Relaxed structures from a DFT study of the etch step (*Si)2(*SiF)CF → the surface without it + CF2(g) (CF2 leaving, with its neighbour's F; C in place of the reacting Si atom) on Si(100)-(2×1), with one F on each dimer atom

They can include metastable forms, forms that only their symmetry keeps from distorting, and reference structures, such as a clean host or a free molecule. Many lattices were held, and may come from another functional. Learned potentials proposed many of the starting structures, and made any amorphous part.

A slab (1 C, 8 F, 16 H and 55 Si atoms), relaxed in r2SCAN+rVV10 with the first 32 atoms held:
80
Lattice="10.8715 0 0 0 10.8715 0 0 0 25" pbc="T T F"
H 0.806 0.806 6.004
H 6.24 0.804 6
H 1.912 1.912 6.004
H 7.35 1.914 6
H 3.523 3.523 6.004
H 8.957 3.522 6
H 4.63 4.63 6.004
H 10.068 4.632 6
H 0.804 6.24 6
H 6.241 6.241 6.004
H 1.914 7.35 6
H 7.348 7.348 6.004
H 3.522 8.957 6
H 8.959 8.959 6.004
H 4.632 10.068 6
H 10.066 10.066 6.004
Si 0 0 6.927
Si 5.436 0 6.927
Si 2.718 2.718 6.927
Si 8.154 2.718 6.927
Si 0 5.436 6.927
Si 5.436 5.436 6.927
Si 2.718 8.154 6.927
Si 8.154 8.154 6.927
Si 4.077 1.359 8.286
Si 9.513 1.359 8.286
Si 1.359 4.077 8.286
Si 6.795 4.077 8.286
Si 4.077 6.795 8.286
Si 9.513 6.795 8.286
Si 1.359 9.513 8.286
Si 6.795 9.513 8.286
Si 8.134 0.022 9.649
Si 5.446 2.69 9.626
Si 10.825 2.747 9.644
Si 8.217 5.399 9.63
Si 2.696 5.461 9.635
Si 0.015 8.125 9.646
Si 5.41 8.198 9.646
Si 2.734 10.847 9.658
Si 6.871 6.834 10.843
Si 1.321 1.363 10.907
Si 4.08 4.077 10.898
Si 9.516 9.511 10.932
Si 6.772 1.361 11.064
Si 9.513 4.071 11.133
Si 1.35 6.778 11.077
Si 4.065 9.511 11.127
Si 5.557 5.439 12.101
Si 2.643 2.767 12.218
Si 8.139 8.178 12.26
Si 0.018 10.845 12.254
Si 5.392 0.083 12.509
Si 8.086 2.709 12.495
Si 0.032 5.436 12.54
Si 2.735 8.059 12.498
Si 4.16 6.453 13.611
Si 9.476 1.211 13.68
Si 3.981 1.633 13.73
Si 9.476 6.898 13.73
Si 6.747 9.416 13.737
Si 1.366 9.574 13.746
Si 6.719 4.217 13.765
Si 1.372 3.928 13.858
Si 4.37 4.004 14.385
Si 2.216 0.579 14.927
Si 0.344 2.107 14.94
Si 7.676 5.995 14.931
Si 5.835 7.539 14.876
Si 10.391 8.692 14.94
Si 8.586 10.301 14.929
C 2.703 4.237 15.394
F 2.553 5.464 15.972
F 2.636 0.194 16.425
F 10.731 2.465 16.426
F 2.465 3.331 16.397
F 8.051 5.593 16.439
F 5.372 7.936 16.361
F 10.754 8.286 16.449
F 8.234 10.746 16.431

A slab (6 F, 16 H and 55 Si atoms), relaxed in r2SCAN+rVV10 with the first 32 atoms held:
77
Lattice="10.8715 0 0 0 10.8715 0 0 0 25" pbc="T T F"
H 0.806 0.806 6.004
H 6.24 0.804 6
H 1.912 1.912 6.004
H 7.35 1.914 6
H 3.523 3.523 6.004
H 8.957 3.522 6
H 4.63 4.63 6.004
H 10.068 4.632 6
H 0.804 6.24 6
H 6.241 6.241 6.004
H 1.914 7.35 6
H 7.348 7.348 6.004
H 3.522 8.957 6
H 8.959 8.959 6.004
H 4.632 10.068 6
H 10.066 10.066 6.004
Si 0 0 6.927
Si 5.436 0 6.927
Si 2.718 2.718 6.927
Si 8.154 2.718 6.927
Si 0 5.436 6.927
Si 5.436 5.436 6.927
Si 2.718 8.154 6.927
Si 8.154 8.154 6.927
Si 4.077 1.359 8.286
Si 9.513 1.359 8.286
Si 1.359 4.077 8.286
Si 6.795 4.077 8.286
Si 4.077 6.795 8.286
Si 9.513 6.795 8.286
Si 1.359 9.513 8.286
Si 6.795 9.513 8.286
Si 8.138 0.021 9.649
Si 5.456 2.69 9.635
Si 10.815 2.754 9.634
Si 8.211 5.399 9.634
Si 2.697 5.464 9.635
Si 0.016 8.132 9.649
Si 5.412 8.194 9.645
Si 2.741 10.831 9.645
Si 1.291 1.32 10.857
Si 4.075 4.075 10.906
Si 6.861 6.831 10.856
Si 9.512 9.511 10.943
Si 6.798 1.369 11.071
Si 9.513 4.076 11.129
Si 1.356 6.784 11.072
Si 4.076 9.512 11.121
Si 2.621 2.703 12.141
Si 5.531 5.447 12.14
Si 8.155 8.156 12.267
Si 10.87 10.864 12.268
Si 5.424 0.069 12.494
Si 8.087 2.74 12.515
Si 0.068 5.412 12.516
Si 2.73 8.082 12.496
Si 9.522 1.281 13.725
Si 3.972 1.601 13.66
Si 4.183 6.55 13.662
Si 9.505 6.871 13.726
Si 6.795 9.435 13.736
Si 1.361 9.589 13.738
Si 1.505 3.951 13.787
Si 6.652 4.202 13.786
Si 4.084 4.073 14.101
Si 2.246 0.58 14.903
Si 0.465 2.191 14.915
Si 7.689 5.963 14.916
Si 5.91 7.574 14.901
Si 10.399 8.688 14.931
Si 8.628 10.335 14.929
F 2.704 0.189 16.391
F 0.075 2.597 16.419
F 8.073 5.555 16.421
F 5.452 7.965 16.389
F 10.767 8.285 16.44
F 8.258 10.739 16.439
